Relaxed structures: P-6m2 InSe(0001) on Fm-3m PbS(100)

6 cells of InSe(0001) on 5 of PbS(100), with [1-210] along [011]; the film is strained by +4.4% and +0.5% in the plane and −1.6% along its normal. The learned potential PET-MAD placed the film on the substrate, for up to three pairs of terminations. DFT then relaxed up to 6 Å on each side of the interface, with the rest of the substrate held and the rest of the film rigid, and the same atoms of each slab alone.

The interface (48 In, 40 Pb, 40 S and 48 Se atoms), relaxed in r2SCAN+rVV10:
176
Lattice="4.2033 0 0 0 21.0166 0 0 0 69.12" pbc="T T F"
Pb 2.106 2.104 7.417
Pb 2.106 6.307 7.417
Pb 2.106 10.511 7.417
Pb 2.106 14.714 7.417
Pb 2.106 18.917 7.417
S 0.006 0.008 7.463
S 0.006 4.211 7.463
S 0.006 8.414 7.463
S 0.006 12.618 7.463
S 0.006 16.821 7.463
S 2.107 2.099 10.194
Pb 0.003 4.201 10.238
S 2.107 6.302 10.194
Pb 0.003 8.404 10.238
S 2.107 10.505 10.194
Pb 0.003 12.607 10.238
S 2.107 14.709 10.194
Pb 0.003 16.811 10.238
S 2.107 18.912 10.194
Pb 0.003 21.014 10.238
S 0 0 13.347
Pb 2.102 2.102 13.347
S 0 4.203 13.347
Pb 2.102 6.305 13.347
S 0 8.407 13.347
Pb 2.102 10.508 13.347
S 0 12.61 13.347
Pb 2.102 14.712 13.347
S 0 16.813 13.347
Pb 2.102 18.915 13.347
Pb 0 0 16.319
S 2.102 2.102 16.319
Pb 0 4.203 16.319
S 2.102 6.305 16.319
Pb 0 8.407 16.319
S 2.102 10.508 16.319
Pb 0 12.61 16.319
S 2.102 14.712 16.319
Pb 0 16.813 16.319
S 2.102 18.915 16.319
S 0 0 19.291
Pb 2.102 2.102 19.291
S 0 4.203 19.291
Pb 2.102 6.305 19.291
S 0 8.407 19.291
Pb 2.102 10.508 19.291
S 0 12.61 19.291
Pb 2.102 14.712 19.291
S 0 16.813 19.291
Pb 2.102 18.915 19.291
Pb 0 0 22.263
S 2.102 2.102 22.263
Pb 0 4.203 22.263
S 2.102 6.305 22.263
Pb 0 8.407 22.263
S 2.102 10.508 22.263
Pb 0 12.61 22.263
S 2.102 14.712 22.263
Pb 0 16.813 22.263
S 2.102 18.915 22.263
Pb 2.098 6.3 25.322
Pb 2.1 14.704 25.345
S 4.202 16.81 25.321
Pb 2.1 18.912 25.338
Pb 2.101 2.095 25.372
S 4.201 4.194 25.406
S 4.201 8.416 25.384
Pb 2.1 10.511 25.365
S 4.201 12.612 25.441
S 4.201 21.013 25.44
S 2.093 6.313 28.066
S 2.099 14.728 28.133
Pb 4.202 16.8 28.127
S 2.099 18.902 28.122
S 2.105 2.109 28.155
Pb 4.2 4.194 28.19
Pb 4.196 8.395 28.171
S 2.104 10.511 28.155
Pb 4.199 12.601 28.223
Pb 4.2 20.996 28.215
Se 0.18 2.718 31.509
Se 2.297 6.202 31.546
Se 0.183 9.686 31.515
Se 2.288 13.186 31.497
Se 0.185 16.715 31.535
Se 2.288 20.252 31.518
In 0.184 0.363 32.746
In 2.285 3.833 32.74
In 2.287 10.824 32.72
In 0.185 14.323 32.723
In 2.288 17.883 32.723
In 0.192 7.328 32.761
In 0.186 0.338 35.535
In 2.286 3.833 35.528
In 0.187 7.339 35.54
In 2.287 10.834 35.519
In 0.186 14.341 35.525
In 2.287 17.849 35.523
Se 0.186 2.7 36.733
Se 2.287 6.203 36.733
Se 0.186 9.706 36.733
Se 2.287 13.208 36.733
Se 0.186 16.711 36.733
Se 2.287 20.214 36.733
Se 0.188 0.355 39.826
Se 2.29 3.858 39.826
Se 0.188 7.361 39.826
Se 2.29 10.864 39.826
Se 0.188 14.366 39.826
Se 2.29 17.869 39.826
In 2.289 1.494 41.041
In 0.188 4.997 41.041
In 2.289 8.5 41.041
In 0.188 12.003 41.041
In 2.289 15.505 41.041
In 0.188 19.008 41.041
In 2.29 1.486 43.834
In 0.189 4.989 43.834
In 2.29 8.491 43.834
In 0.189 11.994 43.834
In 2.29 15.497 43.834
In 0.189 19 43.834
Se 0.188 0.349 45.045
Se 2.289 3.851 45.045
Se 0.188 7.354 45.045
Se 2.289 10.857 45.045
Se 0.188 14.36 45.045
Se 2.289 17.862 45.045
Se 0.187 2.706 48.136
Se 2.289 6.209 48.136
Se 0.187 9.712 48.136
Se 2.289 13.215 48.136
Se 0.187 16.717 48.136
Se 2.289 20.22 48.136
In 0.187 0.34 49.35
In 2.288 3.843 49.35
In 0.187 7.346 49.35
In 2.288 10.848 49.35
In 0.187 14.351 49.35
In 2.288 17.854 49.35
In 0.187 0.333 52.144
In 2.288 3.835 52.144
In 0.187 7.338 52.144
In 2.288 10.841 52.144
In 0.187 14.344 52.144
In 2.288 17.846 52.144
Se 0.186 2.7 53.356
Se 2.287 6.203 53.356
Se 0.186 9.706 53.356
Se 2.287 13.208 53.356
Se 0.186 16.711 53.356
Se 2.287 20.214 53.356
Se 0.188 0.355 56.449
Se 2.29 3.858 56.449
Se 0.188 7.361 56.449
Se 2.29 10.864 56.449
Se 0.188 14.366 56.449
Se 2.29 17.869 56.449
In 2.289 1.494 57.663
In 0.188 4.997 57.663
In 2.289 8.5 57.663
In 0.188 12.003 57.663
In 2.289 15.505 57.663
In 0.188 19.008 57.663
In 2.301 1.488 60.463
In 0.2 4.991 60.463
In 2.301 8.493 60.463
In 0.2 11.996 60.463
In 2.301 15.499 60.463
In 0.2 19.002 60.463
Se 0.2 0.351 61.676
Se 2.301 3.854 61.676
Se 0.2 7.357 61.676
Se 2.301 10.86 61.676
Se 0.2 14.362 61.676
Se 2.301 17.865 61.676

The strained slab of P-6m2 InSe(0001) alone (48 In and 48 Se atoms), relaxed in r2SCAN+rVV10:
96
Lattice="4.2033 0 0 0 21.0166 0 0 0 43.2" pbc="T T F"
Se 0.189 2.704 6.517
Se 2.29 6.206 6.517
Se 0.188 9.709 6.518
Se 2.292 13.212 6.518
Se 0.19 16.714 6.517
Se 2.29 20.218 6.519
In 0.189 0.337 7.732
In 2.291 3.839 7.732
In 0.189 7.342 7.731
In 2.29 10.845 7.732
In 0.19 14.347 7.733
In 2.293 17.85 7.731
In 0.179 0.338 10.532
In 2.281 3.84 10.531
In 0.18 7.345 10.53
In 2.281 10.847 10.531
In 0.18 14.349 10.532
In 2.282 17.853 10.53
Se 0.18 2.706 11.741
Se 2.281 6.209 11.741
Se 0.18 9.712 11.741
Se 2.281 13.214 11.741
Se 0.18 16.717 11.741
Se 2.281 20.22 11.741
Se 0.183 0.362 14.834
Se 2.284 3.864 14.834
Se 0.183 7.367 14.834
Se 2.284 10.87 14.834
Se 0.183 14.373 14.834
Se 2.284 17.875 14.834
In 2.284 1.5 16.048
In 0.182 5.003 16.048
In 2.284 8.506 16.048
In 0.182 12.009 16.048
In 2.284 15.512 16.048
In 0.182 19.014 16.048
In 2.284 1.492 18.841
In 0.183 4.995 18.841
In 2.284 8.498 18.841
In 0.183 12 18.841
In 2.284 15.503 18.841
In 0.183 19.006 18.841
Se 0.182 0.355 20.052
Se 2.284 3.858 20.052
Se 0.182 7.36 20.052
Se 2.284 10.863 20.052
Se 0.182 14.366 20.052
Se 2.284 17.869 20.052
Se 0.181 2.713 23.143
Se 2.283 6.215 23.143
Se 0.181 9.718 23.143
Se 2.283 13.221 23.143
Se 0.181 16.724 23.143
Se 2.283 20.226 23.143
In 0.181 0.346 24.358
In 2.282 3.849 24.358
In 0.181 7.352 24.358
In 2.282 10.855 24.358
In 0.181 14.357 24.358
In 2.282 17.86 24.358
In 0.181 0.339 27.151
In 2.283 3.842 27.151
In 0.181 7.344 27.151
In 2.283 10.847 27.151
In 0.181 14.35 27.151
In 2.283 17.852 27.151
Se 0.18 2.706 28.363
Se 2.281 6.209 28.363
Se 0.18 9.712 28.363
Se 2.281 13.214 28.363
Se 0.18 16.717 28.363
Se 2.281 20.22 28.363
Se 0.183 0.362 31.456
Se 2.284 3.864 31.456
Se 0.183 7.367 31.456
Se 2.284 10.87 31.456
Se 0.183 14.373 31.456
Se 2.284 17.875 31.456
In 2.284 1.5 32.671
In 0.182 5.003 32.671
In 2.284 8.506 32.671
In 0.182 12.009 32.671
In 2.284 15.512 32.671
In 0.182 19.014 32.671
In 2.296 1.494 35.47
In 0.194 4.997 35.47
In 2.296 8.5 35.47
In 0.194 12.002 35.47
In 2.296 15.505 35.47
In 0.194 19.008 35.47
Se 0.194 0.357 36.683
Se 2.295 3.86 36.683
Se 0.194 7.363 36.683
Se 2.295 10.866 36.683
Se 0.194 14.368 36.683
Se 2.295 17.871 36.683
